Relaxed structures from a DFT study of hexafluorobutadiene adsorbed on bare InP(110)

They can include metastable forms and reference structures, such as a clean host or a free molecule. Learned potentials proposed many of the starting structures, and made any amorphous part.

A slab (C4F6In30P30), relaxed in r2SCAN+rVV10 with the first 24 atoms held:
70
Lattice="12.4857 0 0 0 11.7716 0 0 0 30" pbc="T T F"
P 2.082 1.655 5
P 6.243 1.657 5.001
P 10.404 1.655 5
P 2.081 7.543 5.002
P 6.243 7.545 5.001
P 10.405 7.543 5.002
In 0 0.414 5.651
In 4.163 0.413 5.651
In 8.323 0.413 5.651
In 0 6.3 5.651
In 4.162 6.301 5.651
In 8.323 6.301 5.651
In 2.083 2.927 7.23
In 6.243 2.928 7.231
In 10.403 2.927 7.23
In 2.08 8.813 7.234
In 6.243 8.815 7.232
In 10.406 8.813 7.234
P 0 4.403 7.308
P 4.162 4.407 7.311
P 8.323 4.407 7.311
P 0 10.293 7.313
P 4.161 10.292 7.313
P 8.325 10.292 7.313
In 8.337 0.025 9.386
In 12.473 0.026 9.386
P 2.086 1.496 9.372
P 6.238 1.496 9.372
P 10.405 1.535 9.408
In 4.162 5.907 9.382
In 8.33 5.868 9.409
In 12.479 5.864 9.406
P 2.059 7.372 9.371
P 6.264 7.373 9.369
P 10.405 7.379 9.394
In 4.162 11.751 9.434
In 2.131 2.928 11.488
In 6.193 2.928 11.489
P 0.027 4.397 11.526
P 8.297 4.397 11.526
P 4.162 4.461 11.499
In 10.405 8.831 11.525
In 2.135 8.855 11.468
In 6.189 8.855 11.467
P 0.002 10.312 11.459
P 4.162 10.348 11.506
P 8.321 10.312 11.46
In 10.405 2.953 11.57
In 0.021 6.355 13.131
In 4.162 6.4 13.147
In 8.304 6.354 13.133
In 8.412 0.385 13.174
In 12.397 0.385 13.173
P 2.328 1.165 13.401
P 5.996 1.167 13.405
P 2.072 7.652 13.739
P 6.252 7.65 13.738
P 10.405 7.573 13.762
P 10.405 1.711 13.866
In 4.163 10.79 14.212
F 2.911 4.487 14.761
F 5.406 4.49 14.76
C 3.491 3.276 14.931
C 4.83 3.278 14.932
C 2.453 2.176 15.001
C 5.871 2.18 15.003
F 1.271 2.766 15.355
F 7.052 2.775 15.354
F 2.775 1.326 16.023
F 5.553 1.332 16.028

A slab (C4F6In30P30), relaxed in r2SCAN+rVV10 with the first 24 atoms held:
70
Lattice="12.4857 0 0 0 11.7716 0 0 0 30" pbc="T T F"
P 2.082 1.655 5
P 6.243 1.657 5.001
P 10.404 1.655 5
P 2.081 7.543 5.002
P 6.243 7.545 5.001
P 10.405 7.543 5.002
In 0 0.414 5.651
In 4.163 0.413 5.651
In 8.323 0.413 5.651
In 0 6.3 5.651
In 4.162 6.301 5.651
In 8.323 6.301 5.651
In 2.083 2.927 7.23
In 6.243 2.928 7.231
In 10.403 2.927 7.23
In 2.08 8.813 7.234
In 6.243 8.815 7.232
In 10.406 8.813 7.234
P 0 4.403 7.308
P 4.162 4.407 7.311
P 8.323 4.407 7.311
P 0 10.293 7.313
P 4.161 10.292 7.313
P 8.325 10.292 7.313
In 4.147 0.002 9.393
P 2.074 1.501 9.396
P 6.245 1.477 9.352
P 10.407 1.496 9.386
In 4.145 5.929 9.373
In 8.344 5.927 9.37
In 12.484 5.866 9.403
P 2.057 7.398 9.386
P 6.243 7.404 9.399
P 10.43 7.398 9.384
In 8.342 11.759 9.426
In 12.481 11.763 9.406
In 6.245 3.098 11.32
P 4.115 4.441 11.447
P 8.374 4.434 11.433
P 12.457 4.374 11.484
P 4.167 10.252 11.457
P 8.339 10.284 11.502
P 12.48 10.287 11.498
In 2.066 2.919 11.551
In 10.381 2.851 11.574
In 2.066 8.789 11.556
In 6.278 8.787 11.593
In 10.399 8.786 11.557
In 3.997 0.319 13.136
In 12.477 6.278 13.14
In 12.461 0.404 13.175
P 6.278 1.447 13.248
In 4.166 6.291 13.158
In 8.318 6.266 13.164
In 8.48 0.047 13.52
P 2.05 1.676 13.826
P 10.404 1.654 13.824
P 2.073 7.526 13.787
P 6.246 7.509 13.813
P 10.402 7.522 13.794
F 7.161 3.58 14.595
C 6.301 2.499 14.798
F 5.071 3.092 14.994
F 6.154 10.677 15.088
C 7.408 11.218 15.422
C 6.715 1.849 16.076
F 8.04 10.25 16.138
C 7.169 0.615 16.346
F 6.624 2.712 17.098
F 7.495 0.379 17.616

A slab (C4F6In30P30), relaxed in r2SCAN+rVV10 with the first 24 atoms held:
70
Lattice="12.4857 0 0 0 11.7716 0 0 0 30" pbc="T T F"
P 2.082 1.655 5
P 6.243 1.657 5.001
P 10.404 1.655 5
P 2.081 7.543 5.002
P 6.243 7.545 5.001
P 10.405 7.543 5.002
In 0 0.414 5.651
In 4.163 0.413 5.651
In 8.323 0.413 5.651
In 0 6.3 5.651
In 4.162 6.301 5.651
In 8.323 6.301 5.651
In 2.083 2.927 7.23
In 6.243 2.928 7.231
In 10.403 2.927 7.23
In 2.08 8.813 7.234
In 6.243 8.815 7.232
In 10.406 8.813 7.234
P 0 4.403 7.308
P 4.162 4.407 7.311
P 8.323 4.407 7.311
P 0 10.293 7.313
P 4.161 10.292 7.313
P 8.325 10.292 7.313
In 0.001 0.009 9.391
In 4.162 0.007 9.393
In 8.324 0.007 9.393
P 2.082 1.507 9.384
P 6.244 1.504 9.389
P 10.404 1.506 9.39
In 4.167 5.904 9.384
In 8.325 5.895 9.392
In 12.482 5.9 9.382
P 2.08 7.396 9.395
P 6.247 7.4 9.393
P 10.403 7.399 9.394
P 4.173 4.401 11.45
P 12.478 4.401 11.45
In 2.083 2.941 11.527
P 8.325 4.401 11.469
P 0.005 10.299 11.471
P 4.158 10.295 11.473
P 8.325 10.292 11.477
In 6.248 2.916 11.551
In 10.404 2.917 11.552
In 2.08 8.815 11.556
In 6.24 8.819 11.552
In 10.411 8.82 11.553
In 8.324 0.414 13.14
In 4.177 6.282 13.115
In 8.326 6.299 13.123
In 12.476 6.283 13.113
In 0.013 0.404 13.155
In 4.153 0.402 13.153
P 2.082 1.695 13.752
P 6.24 1.653 13.786
P 10.409 1.651 13.788
P 2.084 7.498 13.767
P 6.243 7.537 13.781
P 10.408 7.537 13.782
F 0.499 10.286 15.055
F 3.549 10.539 15.18
C 1.373 10.098 16.094
C 2.583 10.859 16.103
C 2.859 0.105 16.916
F 3.987 0.757 16.901
F 12.392 8.518 16.966
C 1.024 9.185 16.998
F 2.037 0.556 17.823
F 1.765 8.862 18.026
